Relaxed structures from a DFT study of the etch step CHF3(g) → CF2 (near the surface, with no covalent bond to it) + F (on 1 Ti) + H (on 1 O) (CHF3 breaking its C-F bond) on bare anatase TiO2(001)

They can include metastable forms and reference structures, such as a clean host or a free molecule. Learned potentials proposed many of the starting structures, and made any amorphous part.

A slab (CF3HO72Ti36), relaxed in r2SCAN+rVV10 with the first 54 atoms held:
113
Lattice="11.3252 0 0 0 11.3252 0 0 0 25" pbc="T T F"
O 3.769 2.027 6
O 7.544 2.027 6
O 11.319 2.027 6
O 3.769 5.802 6
O 7.544 5.802 6
O 11.319 5.802 6
O 3.769 9.577 6
O 7.544 9.577 6
O 11.319 9.577 6
Ti 3.769 3.681 6.552
Ti 7.544 3.681 6.552
Ti 11.319 3.681 6.552
Ti 3.769 7.456 6.552
Ti 7.544 7.456 6.552
Ti 11.319 7.456 6.552
Ti 3.769 11.231 6.552
Ti 7.544 11.231 6.552
Ti 11.319 11.231 6.552
O 1.882 0.134 6.915
O 5.657 0.134 6.915
O 9.432 0.134 6.915
O 1.882 3.909 6.915
O 5.657 3.909 6.915
O 9.432 3.909 6.915
O 1.882 7.684 6.915
O 5.657 7.684 6.915
O 9.432 7.684 6.915
O 3.769 3.637 8.476
O 7.544 3.637 8.476
O 11.319 3.637 8.476
O 3.769 7.412 8.476
O 7.544 7.412 8.476
O 11.319 7.412 8.476
O 3.769 11.187 8.476
O 7.544 11.187 8.476
O 11.319 11.187 8.476
Ti 1.881 3.761 8.87
Ti 5.657 3.761 8.87
Ti 9.432 3.761 8.87
Ti 1.881 7.536 8.87
Ti 5.657 7.536 8.87
Ti 9.432 7.536 8.87
Ti 1.881 11.311 8.87
Ti 5.657 11.311 8.87
Ti 9.432 11.311 8.87
O 1.881 1.839 9.29
O 5.657 1.839 9.29
O 9.432 1.839 9.29
O 1.881 5.614 9.29
O 5.657 5.614 9.29
O 9.432 5.614 9.29
O 1.881 9.389 9.29
O 5.657 9.389 9.29
O 9.432 9.389 9.29
O 1.887 7.51 10.844
O 9.417 7.509 10.846
O 1.821 3.714 10.87
O 5.652 3.713 10.857
O 9.501 3.711 10.869
O 5.668 7.503 10.856
O 1.929 11.277 10.853
O 5.657 11.293 10.861
O 9.386 11.279 10.851
Ti 1.879 1.873 11.267
Ti 5.652 1.879 11.297
Ti 9.444 1.872 11.266
Ti 1.839 5.649 11.296
Ti 5.658 5.648 11.277
Ti 9.473 5.649 11.294
Ti 1.897 9.408 11.258
Ti 5.662 9.425 11.269
Ti 9.412 9.41 11.259
O 11.318 9.307 11.641
O 11.32 1.587 11.679
O 3.747 1.79 11.711
O 7.571 1.796 11.71
O 3.773 5.504 11.655
O 7.545 5.474 11.659
O 11.316 5.585 11.678
O 3.782 9.285 11.659
O 7.534 9.3 11.664
O 5.666 5.824 13.225
O 1.905 5.938 13.194
O 9.399 5.925 13.198
O 1.889 9.55 13.204
O 5.659 9.623 13.226
O 9.424 9.561 13.204
O 5.646 2.024 13.259
O 9.523 2.049 13.298
O 1.808 2.053 13.267
Ti 11.318 1.548 13.587
Ti 3.753 1.815 13.635
Ti 7.558 1.852 13.62
Ti 3.765 5.627 13.566
Ti 7.555 5.581 13.57
Ti 3.779 9.358 13.581
Ti 7.538 9.369 13.597
Ti 11.318 9.407 13.555
Ti 11.313 6.011 13.718
O 3.747 0.144 14.109
O 7.572 3.916 14.13
O 3.726 3.974 14.142
O 7.517 7.732 14.148
O 7.578 0.201 14.167
O 3.803 7.717 14.153
O 11.31 11.247 14.173
O 11.314 7.843 14.358
O 0 4.771 14.806
H 1.707 3.741 15.413
F 0.47 2.16 15.697
F 2.637 2.02 15.971
C 1.603 2.886 16.074
F 1.444 3.19 17.34

A slab (CF3HO72Ti36), relaxed in r2SCAN+rVV10 with the first 54 atoms held:
113
Lattice="11.3252 0 0 0 11.3252 0 0 0 25" pbc="T T F"
O 3.769 2.027 6
O 7.544 2.027 6
O 11.319 2.027 6
O 3.769 5.802 6
O 7.544 5.802 6
O 11.319 5.802 6
O 3.769 9.577 6
O 7.544 9.577 6
O 11.319 9.577 6
Ti 3.769 3.681 6.552
Ti 7.544 3.681 6.552
Ti 11.319 3.681 6.552
Ti 3.769 7.456 6.552
Ti 7.544 7.456 6.552
Ti 11.319 7.456 6.552
Ti 3.769 11.231 6.552
Ti 7.544 11.231 6.552
Ti 11.319 11.231 6.552
O 1.882 0.134 6.915
O 5.657 0.134 6.915
O 9.432 0.134 6.915
O 1.882 3.909 6.915
O 5.657 3.909 6.915
O 9.432 3.909 6.915
O 1.882 7.684 6.915
O 5.657 7.684 6.915
O 9.432 7.684 6.915
O 3.769 3.637 8.476
O 7.544 3.637 8.476
O 11.319 3.637 8.476
O 3.769 7.412 8.476
O 7.544 7.412 8.476
O 11.319 7.412 8.476
O 3.769 11.187 8.476
O 7.544 11.187 8.476
O 11.319 11.187 8.476
Ti 1.881 3.761 8.87
Ti 5.657 3.761 8.87
Ti 9.432 3.761 8.87
Ti 1.881 7.536 8.87
Ti 5.657 7.536 8.87
Ti 9.432 7.536 8.87
Ti 1.881 11.311 8.87
Ti 5.657 11.311 8.87
Ti 9.432 11.311 8.87
O 1.881 1.839 9.29
O 5.657 1.839 9.29
O 9.432 1.839 9.29
O 1.881 5.614 9.29
O 5.657 5.614 9.29
O 9.432 5.614 9.29
O 1.881 9.389 9.29
O 5.657 9.389 9.29
O 9.432 9.389 9.29
O 1.884 3.723 10.861
O 5.655 3.722 10.859
O 9.438 3.722 10.859
O 1.884 7.503 10.852
O 5.671 7.503 10.854
O 9.421 7.502 10.853
O 1.884 11.279 10.859
O 5.653 11.28 10.857
O 9.441 11.28 10.857
Ti 1.883 1.874 11.285
Ti 5.652 1.877 11.281
Ti 9.44 1.878 11.282
Ti 1.883 5.65 11.273
Ti 5.66 5.652 11.273
Ti 9.432 5.654 11.273
Ti 1.884 9.422 11.27
Ti 5.664 9.426 11.27
Ti 9.431 9.427 11.27
O 3.77 1.758 11.693
O 7.547 1.75 11.682
O 11.323 1.758 11.693
O 3.774 5.537 11.653
O 7.546 5.508 11.662
O 11.318 5.537 11.653
O 3.772 9.287 11.656
O 7.546 9.306 11.662
O 11.32 9.287 11.656
O 1.884 5.81 13.218
O 5.665 5.813 13.222
O 9.427 5.813 13.222
O 1.884 9.557 13.226
O 5.661 9.566 13.223
O 9.432 9.566 13.223
O 1.883 1.992 13.252
O 5.653 2.002 13.251
O 9.439 2.003 13.252
Ti 3.774 1.776 13.623
Ti 7.546 1.784 13.599
Ti 11.318 1.775 13.623
Ti 3.774 5.586 13.578
Ti 7.546 5.563 13.585
Ti 11.319 5.587 13.579
Ti 3.776 9.333 13.574
Ti 7.546 9.343 13.591
Ti 11.316 9.332 13.575
O 0.001 0.09 14.123
O 3.765 0.092 14.124
O 3.784 3.936 14.107
O 7.546 3.91 14.138
O 11.307 3.937 14.108
O 7.545 7.695 14.148
O 7.546 0.13 14.155
O 3.775 7.688 14.154
O 11.319 7.687 14.156
H 1.881 0.345 15.655
F 0.793 2.009 15.983
F 2.967 2.009 15.991
C 1.88 1.244 16.269
F 1.875 1.001 17.568

A slab (CF3HO72Ti36), relaxed in r2SCAN+rVV10 with the first 54 atoms held:
113
Lattice="11.3252 0 0 0 11.3252 0 0 0 25" pbc="T T F"
O 3.769 2.027 6
O 7.544 2.027 6
O 11.319 2.027 6
O 3.769 5.802 6
O 7.544 5.802 6
O 11.319 5.802 6
O 3.769 9.577 6
O 7.544 9.577 6
O 11.319 9.577 6
Ti 3.769 3.681 6.552
Ti 7.544 3.681 6.552
Ti 11.319 3.681 6.552
Ti 3.769 7.456 6.552
Ti 7.544 7.456 6.552
Ti 11.319 7.456 6.552
Ti 3.769 11.231 6.552
Ti 7.544 11.231 6.552
Ti 11.319 11.231 6.552
O 1.882 0.134 6.915
O 5.657 0.134 6.915
O 9.432 0.134 6.915
O 1.882 3.909 6.915
O 5.657 3.909 6.915
O 9.432 3.909 6.915
O 1.882 7.684 6.915
O 5.657 7.684 6.915
O 9.432 7.684 6.915
O 3.769 3.637 8.476
O 7.544 3.637 8.476
O 11.319 3.637 8.476
O 3.769 7.412 8.476
O 7.544 7.412 8.476
O 11.319 7.412 8.476
O 3.769 11.187 8.476
O 7.544 11.187 8.476
O 11.319 11.187 8.476
Ti 1.881 3.761 8.87
Ti 5.657 3.761 8.87
Ti 9.432 3.761 8.87
Ti 1.881 7.536 8.87
Ti 5.657 7.536 8.87
Ti 9.432 7.536 8.87
Ti 1.881 11.311 8.87
Ti 5.657 11.311 8.87
Ti 9.432 11.311 8.87
O 1.881 1.839 9.29
O 5.657 1.839 9.29
O 9.432 1.839 9.29
O 1.881 5.614 9.29
O 5.657 5.614 9.29
O 9.432 5.614 9.29
O 1.881 9.389 9.29
O 5.657 9.389 9.29
O 9.432 9.389 9.29
O 1.875 3.724 10.861
O 5.66 3.722 10.857
O 9.445 3.724 10.86
O 1.905 7.503 10.852
O 5.66 7.501 10.857
O 9.416 7.503 10.852
O 1.878 11.279 10.858
O 5.66 11.28 10.857
O 9.441 11.279 10.857
Ti 1.873 1.875 11.282
Ti 5.66 1.875 11.28
Ti 9.444 1.876 11.281
Ti 5.661 5.65 11.274
Ti 1.887 5.652 11.273
Ti 9.435 5.653 11.274
Ti 1.891 9.423 11.27
Ti 5.66 9.426 11.273
Ti 9.43 9.424 11.27
O 11.323 5.557 11.648
O 11.321 1.749 11.695
O 3.765 1.75 11.679
O 7.553 1.751 11.679
O 3.777 5.509 11.664
O 7.544 5.511 11.665
O 3.776 9.303 11.664
O 7.545 9.301 11.664
O 11.323 9.277 11.652
O 5.659 2.015 13.237
O 1.895 5.823 13.218
O 5.66 5.798 13.232
O 9.427 5.82 13.219
O 1.888 9.56 13.222
O 5.659 9.579 13.228
O 9.433 9.562 13.222
O 1.872 2.005 13.255
O 9.444 2 13.253
Ti 3.769 1.792 13.597
Ti 7.549 1.787 13.599
Ti 11.32 1.761 13.633
Ti -0.001 5.607 13.578
Ti 3.773 5.565 13.586
Ti 7.549 5.565 13.587
Ti 3.775 9.344 13.59
Ti 7.545 9.344 13.59
Ti 11.323 9.333 13.567
O 0.006 0.068 14.116
O 7.546 0.132 14.149
O 3.765 3.911 14.142
O 7.554 3.913 14.142
O 0.004 3.963 14.091
O 3.78 7.696 14.148
O 7.541 7.695 14.148
O 3.765 0.14 14.162
O 11.323 7.695 14.17
F 11.109 2.063 15.97
H 0.104 0.15 16.505
F 9.528 0.759 16.706
C 10.829 1.005 16.807
F 11.103 1.415 18.04
